Relaxed structures from a DFT study of Ru(CH3C(CH)C(CH2)CH3)(CO)3 adsorbed on Ru(10-15)

They can include metastable forms and reference structures, such as a clean host or a free molecule. Learned potentials proposed many of the starting structures, and made any amorphous part.

A slab (C9H9O3Ru101), relaxed in rev-vdW-DF2 with the first 50 atoms held:
122
Lattice="14.2115 0 0 -6.4626 11.9131 0 0 0 25" pbc="T T F"
Ru 7.378 0.919 6
Ru 6.086 3.301 6
Ru 4.793 5.684 6
Ru 3.501 8.067 6
Ru 2.208 10.449 6
Ru 0.273 0.148 6.134
Ru -1.02 2.53 6.134
Ru -2.312 4.913 6.134
Ru -3.605 7.296 6.134
Ru -4.897 9.678 6.134
Ru 4.793 1.058 6.803
Ru 3.501 3.441 6.803
Ru 2.208 5.824 6.803
Ru 0.916 8.206 6.803
Ru -0.377 10.589 6.803
Ru 11.899 0.287 6.937
Ru 10.607 2.67 6.937
Ru 9.314 5.053 6.937
Ru 8.022 7.435 6.937
Ru 6.729 9.818 6.937
Ru 2.208 1.198 7.607
Ru 0.916 3.581 7.607
Ru -0.377 5.963 7.607
Ru -1.669 8.346 7.607
Ru -2.962 10.729 7.607
Ru 9.314 0.427 7.741
Ru 8.022 2.81 7.741
Ru 6.729 5.192 7.741
Ru 5.437 7.575 7.741
Ru 4.144 9.957 7.741
Ru -0.377 1.338 8.411
Ru -1.669 3.72 8.411
Ru -2.962 6.103 8.411
Ru -4.254 8.485 8.411
Ru -5.547 10.868 8.411
Ru 6.729 0.567 8.544
Ru 5.437 2.949 8.544
Ru 4.144 5.332 8.544
Ru 2.852 7.714 8.544
Ru 1.559 10.097 8.544
Ru 11.25 1.477 9.214
Ru 9.957 3.86 9.214
Ru 8.665 6.242 9.214
Ru 7.372 8.625 9.214
Ru 6.08 11.008 9.214
Ru 4.144 0.706 9.348
Ru 2.852 3.089 9.348
Ru 1.559 5.471 9.348
Ru 0.267 7.854 9.348
Ru -1.026 10.237 9.348
Ru 8.674 1.614 10.011
Ru 7.372 4.011 10.01
Ru 6.081 6.372 9.985
Ru 4.792 8.765 10.015
Ru 3.503 11.152 10.008
Ru 1.568 0.851 10.12
Ru 0.279 3.242 10.121
Ru -1.017 5.616 10.123
Ru -2.308 8 10.131
Ru -3.608 10.385 10.113
Ru 6.083 1.755 10.798
Ru 4.78 4.136 10.796
Ru 3.488 6.525 10.8
Ru 2.199 8.905 10.796
Ru 0.911 11.292 10.794
Ru 13.165 0.982 10.941
Ru 10.591 5.739 10.941
Ru 9.302 8.15 10.949
Ru 11.88 3.367 10.954
Ru 8.002 10.5 10.964
Ru 2.187 4.276 11.647
Ru -0.398 9.023 11.647
Ru -1.698 11.418 11.646
Ru 10.586 1.107 11.742
Ru 3.468 1.89 11.655
Ru 9.295 3.469 11.7
Ru 0.898 6.639 11.668
Ru 6.698 8.279 11.706
Ru 5.415 10.647 11.729
Ru 8.023 5.853 11.798
Ru 0.858 2.027 12.335
Ru -0.439 4.399 12.346
Ru -1.678 6.769 12.332
Ru -2.937 9.236 12.311
Ru -4.292 11.589 12.321
Ru 7.965 1.232 12.47
Ru 6.657 3.584 12.478
Ru 5.41 5.984 12.525
Ru 4.078 8.428 12.462
Ru 2.803 10.769 12.471
Ru 12.587 2.186 13.098
Ru 11.278 4.583 13.131
Ru 10.015 7.021 13.147
Ru 7.415 11.769 13.093
Ru 5.476 1.403 13.234
Ru 4.169 3.744 13.234
Ru 1.585 8.596 13.235
Ru 8.675 9.37 13.193
Ru 0.316 10.954 13.231
Ru 2.88 6.204 13.282
C 8.82 5.511 13.789
Ru 7.314 6.867 14.214
O 9.387 4.509 14.315
C 5.293 6.638 14.401
C 7.553 8.82 14.903
H -2.129 9.706 14.996
O 4.31 6.681 15.13
H 6.579 9.283 15.107
C -3.79 7.676 15.187
C -4.188 9.086 15.235
H -3.248 11.078 15.159
H -2.714 7.544 15.352
C 8.674 9.543 15.422
C -3.051 10.051 15.494
H 9.834 7.007 15.823
H 7.387 11.213 15.914
H -5.098 11.649 15.863
C 7.409 6.32 16.008
C -5.805 10.854 16.132
H -2.84 10.073 16.58
O 7.443 5.973 17.111
H -5.74 10.707 17.225

A slab (C9H9O3Ru101), relaxed in rev-vdW-DF2 with the first 50 atoms held:
122
Lattice="14.2115 0 0 -6.4626 11.9131 0 0 0 25" pbc="T T F"
Ru 7.378 0.919 6
Ru 6.086 3.301 6
Ru 4.793 5.684 6
Ru 3.501 8.067 6
Ru 2.208 10.449 6
Ru 0.273 0.148 6.134
Ru -1.02 2.53 6.134
Ru -2.312 4.913 6.134
Ru -3.605 7.296 6.134
Ru -4.897 9.678 6.134
Ru 4.793 1.058 6.803
Ru 3.501 3.441 6.803
Ru 2.208 5.824 6.803
Ru 0.916 8.206 6.803
Ru -0.377 10.589 6.803
Ru 11.899 0.287 6.937
Ru 10.607 2.67 6.937
Ru 9.314 5.053 6.937
Ru 8.022 7.435 6.937
Ru 6.729 9.818 6.937
Ru 2.208 1.198 7.607
Ru 0.916 3.581 7.607
Ru -0.377 5.963 7.607
Ru -1.669 8.346 7.607
Ru -2.962 10.729 7.607
Ru 9.314 0.427 7.741
Ru 8.022 2.81 7.741
Ru 6.729 5.192 7.741
Ru 5.437 7.575 7.741
Ru 4.144 9.957 7.741
Ru -0.377 1.338 8.411
Ru -1.669 3.72 8.411
Ru -2.962 6.103 8.411
Ru -4.254 8.485 8.411
Ru -5.547 10.868 8.411
Ru 6.729 0.567 8.544
Ru 5.437 2.949 8.544
Ru 4.144 5.332 8.544
Ru 2.852 7.714 8.544
Ru 1.559 10.097 8.544
Ru 11.25 1.477 9.214
Ru 9.957 3.86 9.214
Ru 8.665 6.242 9.214
Ru 7.372 8.625 9.214
Ru 6.08 11.008 9.214
Ru 4.144 0.706 9.348
Ru 2.852 3.089 9.348
Ru 1.559 5.471 9.348
Ru 0.267 7.854 9.348
Ru -1.026 10.237 9.348
Ru 8.665 1.622 10.006
Ru 7.376 4.008 10.015
Ru 6.08 6.39 10.007
Ru 4.793 8.769 10.008
Ru 3.505 11.15 10.016
Ru 1.568 0.848 10.118
Ru 0.28 3.225 10.117
Ru -1.012 5.615 10.122
Ru -2.311 7.996 10.119
Ru -3.602 10.372 10.124
Ru 6.071 1.761 10.783
Ru 4.785 4.145 10.795
Ru 3.502 6.526 10.796
Ru 2.205 8.902 10.799
Ru 0.902 11.281 10.776
Ru 13.171 0.982 10.95
Ru 11.888 3.357 10.94
Ru 10.593 5.749 10.947
Ru 8.003 10.507 10.94
Ru 9.302 8.115 10.952
Ru 3.485 1.879 11.646
Ru -0.407 9.047 11.65
Ru -1.715 11.402 11.622
Ru 10.609 1.122 11.708
Ru 9.276 3.524 11.741
Ru 2.189 4.263 11.655
Ru 7.982 5.896 11.706
Ru 0.887 6.665 11.652
Ru 6.706 8.266 11.739
Ru 5.419 10.641 11.73
Ru 0.883 2.009 12.342
Ru -0.344 4.41 12.336
Ru -1.704 6.802 12.343
Ru -4.304 11.544 12.337
Ru -3.023 9.131 12.351
Ru 8.008 1.289 12.509
Ru 6.667 3.644 12.469
Ru 5.386 6.013 12.472
Ru 4.095 8.394 12.473
Ru 2.831 10.763 12.485
Ru 12.618 2.197 13.145
Ru 11.342 4.603 13.09
Ru 9.981 6.93 13.14
Ru 8.688 9.355 13.098
Ru 7.423 11.711 13.099
Ru 4.175 3.83 13.229
Ru 2.897 6.201 13.23
Ru 1.605 8.546 13.238
Ru 5.435 1.431 13.262
Ru 0.292 10.939 13.261
Ru 9.835 2.361 14.193
C 9.706 4.384 14.197
C 8.668 0.374 14.257
H 3.156 11.649 14.307
O 9.164 5.353 14.727
C 11.614 1.467 14.754
C 1.189 11.669 15.112
C 6.327 0.364 15.305
C 6.087 1.788 15.255
H 6.944 2.464 15.294
O 11.964 0.748 15.636
H 2.504 10.053 15.699
H -1.207 10.396 15.701
H 5.226 2.136 15.841
H -2.19 11.868 15.837
C 9.344 2.424 16.008
C -1.19 11.449 16.02
C 1.655 10.625 16.108
H 0.866 9.919 16.393
H 2.006 11.124 17.03
O 9.053 2.436 17.128
H -1.01 11.472 17.109

A slab (C9H9O3Ru101), relaxed in rev-vdW-DF2 with the first 50 atoms held:
122
Lattice="14.2115 0 0 -6.4626 11.9131 0 0 0 25" pbc="T T F"
Ru 7.378 0.919 6
Ru 6.086 3.301 6
Ru 4.793 5.684 6
Ru 3.501 8.067 6
Ru 2.208 10.449 6
Ru 0.273 0.148 6.134
Ru -1.02 2.53 6.134
Ru -2.312 4.913 6.134
Ru -3.605 7.296 6.134
Ru -4.897 9.678 6.134
Ru 4.793 1.058 6.803
Ru 3.501 3.441 6.803
Ru 2.208 5.824 6.803
Ru 0.916 8.206 6.803
Ru -0.377 10.589 6.803
Ru 11.899 0.287 6.937
Ru 10.607 2.67 6.937
Ru 9.314 5.053 6.937
Ru 8.022 7.435 6.937
Ru 6.729 9.818 6.937
Ru 2.208 1.198 7.607
Ru 0.916 3.581 7.607
Ru -0.377 5.963 7.607
Ru -1.669 8.346 7.607
Ru -2.962 10.729 7.607
Ru 9.314 0.427 7.741
Ru 8.022 2.81 7.741
Ru 6.729 5.192 7.741
Ru 5.437 7.575 7.741
Ru 4.144 9.957 7.741
Ru -0.377 1.338 8.411
Ru -1.669 3.72 8.411
Ru -2.962 6.103 8.411
Ru -4.254 8.485 8.411
Ru -5.547 10.868 8.411
Ru 6.729 0.567 8.544
Ru 5.437 2.949 8.544
Ru 4.144 5.332 8.544
Ru 2.852 7.714 8.544
Ru 1.559 10.097 8.544
Ru 11.25 1.477 9.214
Ru 9.957 3.86 9.214
Ru 8.665 6.242 9.214
Ru 7.372 8.625 9.214
Ru 6.08 11.008 9.214
Ru 4.144 0.706 9.348
Ru 2.852 3.089 9.348
Ru 1.559 5.471 9.348
Ru 0.267 7.854 9.348
Ru -1.026 10.237 9.348
Ru 8.665 1.625 10.01
Ru 7.379 4.004 10.017
Ru 6.079 6.391 10.007
Ru 4.791 8.768 10.007
Ru 3.503 11.149 10.014
Ru 1.569 0.848 10.118
Ru 0.278 3.223 10.116
Ru -1.012 5.616 10.124
Ru -2.312 7.995 10.12
Ru -3.601 10.373 10.124
Ru 6.07 1.759 10.783
Ru 4.784 4.144 10.796
Ru 3.502 6.525 10.796
Ru 2.203 8.901 10.799
Ru 0.902 11.281 10.777
Ru 13.17 0.981 10.949
Ru 11.894 3.358 10.942
Ru 10.595 5.751 10.942
Ru 8.003 10.506 10.94
Ru 9.302 8.115 10.952
Ru 3.485 1.878 11.645
Ru -0.407 9.046 11.648
Ru -1.715 11.402 11.622
Ru 10.611 1.113 11.705
Ru 2.186 4.262 11.655
Ru 7.973 5.9 11.702
Ru 0.887 6.665 11.652
Ru 6.704 8.269 11.738
Ru 5.418 10.642 11.727
Ru 9.272 3.539 11.792
Ru 0.881 2.005 12.342
Ru -0.331 4.41 12.335
Ru -1.704 6.803 12.345
Ru -4.304 11.541 12.336
Ru -3.023 9.134 12.351
Ru 8.001 1.276 12.51
Ru 6.653 3.642 12.469
Ru 5.382 6.012 12.47
Ru 4.093 8.393 12.473
Ru 2.833 10.76 12.484
Ru 12.617 2.195 13.146
Ru 11.348 4.588 13.081
Ru 9.985 6.923 13.134
Ru 8.687 9.355 13.098
Ru 7.423 11.711 13.099
Ru 4.169 3.829 13.23
Ru 2.895 6.2 13.23
Ru 1.603 8.544 13.237
Ru 5.435 1.426 13.265
Ru 0.291 10.936 13.264
C 9.541 4.326 13.917
Ru 9.852 2.321 14.163
C 8.672 0.358 14.258
H 3.157 11.625 14.302
O 9.046 5.338 14.472
C 11.618 1.436 14.751
C 1.196 11.656 15.117
C 6.336 0.351 15.312
C 6.1 1.776 15.257
H 6.96 2.447 15.293
O 11.992 0.721 15.627
H 2.508 10.033 15.696
H -1.202 10.388 15.719
H 5.242 2.127 15.845
H -2.178 11.864 15.869
C 9.405 2.51 15.984
C -1.178 11.441 16.037
C 1.662 10.608 16.108
H 0.87 9.903 16.392
H 2.018 11.103 17.032
O 9.132 2.599 17.105
H -0.983 11.465 17.124

A slab (C9H9O3Ru101), relaxed in rev-vdW-DF2 with the first 50 atoms held:
122
Lattice="14.2115 0 0 -6.4626 11.9131 0 0 0 25" pbc="T T F"
Ru 7.378 0.919 6
Ru 6.086 3.301 6
Ru 4.793 5.684 6
Ru 3.501 8.067 6
Ru 2.208 10.449 6
Ru 0.273 0.148 6.134
Ru -1.02 2.53 6.134
Ru -2.312 4.913 6.134
Ru -3.605 7.296 6.134
Ru -4.897 9.678 6.134
Ru 4.793 1.058 6.803
Ru 3.501 3.441 6.803
Ru 2.208 5.824 6.803
Ru 0.916 8.206 6.803
Ru -0.377 10.589 6.803
Ru 11.899 0.287 6.937
Ru 10.607 2.67 6.937
Ru 9.314 5.053 6.937
Ru 8.022 7.435 6.937
Ru 6.729 9.818 6.937
Ru 2.208 1.198 7.607
Ru 0.916 3.581 7.607
Ru -0.377 5.963 7.607
Ru -1.669 8.346 7.607
Ru -2.962 10.729 7.607
Ru 9.314 0.427 7.741
Ru 8.022 2.81 7.741
Ru 6.729 5.192 7.741
Ru 5.437 7.575 7.741
Ru 4.144 9.957 7.741
Ru -0.377 1.338 8.411
Ru -1.669 3.72 8.411
Ru -2.962 6.103 8.411
Ru -4.254 8.485 8.411
Ru -5.547 10.868 8.411
Ru 6.729 0.567 8.544
Ru 5.437 2.949 8.544
Ru 4.144 5.332 8.544
Ru 2.852 7.714 8.544
Ru 1.559 10.097 8.544
Ru 11.25 1.477 9.214
Ru 9.957 3.86 9.214
Ru 8.665 6.242 9.214
Ru 7.372 8.625 9.214
Ru 6.08 11.008 9.214
Ru 4.144 0.706 9.348
Ru 2.852 3.089 9.348
Ru 1.559 5.471 9.348
Ru 0.267 7.854 9.348
Ru -1.026 10.237 9.348
Ru 8.67 1.617 10.008
Ru 7.371 4.006 10.009
Ru 6.084 6.379 9.988
Ru 4.792 8.767 10.016
Ru 3.5 11.154 10.008
Ru 1.57 0.85 10.12
Ru 0.276 3.235 10.13
Ru -1.01 5.614 10.121
Ru -2.309 7.997 10.115
Ru -3.604 10.378 10.122
Ru 6.083 1.753 10.799
Ru 4.782 4.133 10.799
Ru 3.5 6.52 10.803
Ru 2.198 8.908 10.795
Ru 0.91 11.292 10.794
Ru 13.172 0.974 10.944
Ru 10.613 5.737 10.92
Ru 9.293 8.132 10.936
Ru 11.876 3.369 10.95
Ru 7.997 10.511 10.957
Ru 10.585 1.113 11.73
Ru 3.474 1.893 11.659
Ru 9.289 3.501 11.71
Ru 2.177 4.275 11.657
Ru 8.021 5.874 11.713
Ru 0.907 6.642 11.672
Ru 6.706 8.274 11.721
Ru -0.405 9.025 11.652
Ru 5.404 10.66 11.725
Ru -1.703 11.42 11.656
Ru 0.856 2.003 12.345
Ru -0.422 4.41 12.345
Ru -1.666 6.802 12.318
Ru -2.983 9.169 12.33
Ru -4.298 11.556 12.339
Ru 7.969 1.238 12.472
Ru 6.679 3.613 12.478
Ru 5.461 5.996 12.532
Ru 4.072 8.43 12.459
Ru 2.798 10.776 12.471
Ru 12.577 2.198 13.093
Ru 11.21 4.578 13.149
Ru 10.005 7.002 13.126
Ru 8.681 9.357 13.119
Ru 7.392 11.748 13.112
Ru 5.49 1.424 13.237
Ru 4.179 3.761 13.234
Ru 1.588 8.597 13.235
Ru 0.31 10.959 13.229
Ru 2.901 6.212 13.284
Ru 7.41 6.962 14.306
C 5.371 6.671 14.399
H 8.878 4.353 14.572
C 7.232 8.928 14.566
C 9.89 3.999 14.788
H 9.955 2.94 15.049
O 4.388 6.741 15.118
C 9.483 7.116 15.092
O 6.671 9.747 15.232
C 10.854 4.89 15.343
C 10.652 6.335 15.395
H -1.463 6.885 15.635
H 9.517 8.078 15.616
H -1.245 4.747 15.926
H -2.603 8.211 15.93
H 12.068 3.214 15.953
C -2.22 4.294 16.148
C 7.307 6.3 16.065
C -2.448 7.132 16.058
O 7.229 5.9 17.148
H -2.414 6.909 17.138
H 11.801 4.423 17.229
